Relaxed crystal structures

Li4CuFe3O8 (R-3m), relaxed in r2SCAN+U:
{"group": "R-3m", "cell": {"a": 5.895, "c": 14.329}, "sites": [["Li", "3a", 0, 0, 0], ["Fe", "9e", 0.5, 0, 0], ["Cu", "3b", 0, 0, 0.5], ["Li", "9d", 0.5, 0, 0.5], ["O", "6c", 0, 0, 0.2557], ["O", "18h", 0.4914, 0.5086, 0.2513]]}

Li4MnFe3O8 (P-1), relaxed in r2SCAN+U:
{"group": "P-1", "cell": {"a": 5.126, "b": 5.136, "c": 5.874, "alpha": 91.09, "beta": 91.92, "gamma": 110.39}, "sites": [["Li", "1a", 0, 0, 0], ["Li", "1h", 0.5, 0.5, 0.5], ["Li", "2i", 0.012, 0.4985, 0.2459], ["Mn", "1b", 0, 0, 0.5], ["Fe", "1e", 0.5, 0.5, 0], ["Fe", "2i", 0.4983, 0.0082, 0.2483], ["O", "2i", 0.2403, 0.7815, 0.4917], ["O", "2i", 0.2551, 0.2316, 0.7422], ["O", "2i", 0.272, 0.7483, 0.9963], ["O", "2i", 0.2729, 0.2566, 0.2391]]}

Li4Fe3RuO8 (Pm), relaxed in r2SCAN+U:
{"group": "Pm", "cell": {"a": 5.163, "b": 5.807, "c": 5.193, "beta": 112.14}, "sites": [["Li", "1a", 0, 0, 0], ["Li", "1b", 0.4931, 0.5, 0.5094], ["Li", "2c", 0.9882, 0.251, 0.5199], ["Fe", "1a", 0.4809, 0, 0.512], ["Fe", "2c", 0.4985, 0.2523, 0.0151], ["Ru", "1b", 0.9869, 0.5, 0.0187], ["O", "1a", 0.2596, 0, 0.7601], ["O", "1a", 0.7118, 0, 0.2755], ["O", "1b", 0.2422, 0.5, 0.786], ["O", "1b", 0.7385, 0.5, 0.2615], ["O", "2c", 0.246, 0.2496, 0.2528], ["O", "2c", 0.7305, 0.2486, 0.7736]]}

Li4CoFe3O8 (R-3m), relaxed in r2SCAN+U:
{"group": "R-3m", "cell": {"a": 5.873, "c": 14.195}, "sites": [["Li", "3a", 0, 0, 0], ["Fe", "9e", 0.5, 0, 0], ["Co", "3b", 0, 0, 0.5], ["Li", "9d", 0.5, 0, 0.5], ["O", "6c", 0, 0, 0.2549], ["O", "18h", 0.4882, 0.5118, 0.2491]]}

Li4CoFe3O8 (C2/m), relaxed in r2SCAN+U:
{"group": "C2/m", "cell": {"a": 10.192, "b": 5.921, "c": 5.913, "beta": 125.57}, "sites": [["Li", "2a", 0, 0, 0], ["Li", "2c", 0, 0, 0.5], ["Li", "4f", 0.25, 0.25, 0.5], ["Fe", "2b", 0, 0.5, 0], ["Fe", "4e", 0.25, 0.25, 0], ["Co", "2d", 0, 0.5, 0.5], ["O", "4i", 0.2548, 0, 0.7679], ["O", "4i", 0.7384, 0, 0.7494], ["O", "8j", 0.0065, 0.7385, 0.7584]]}
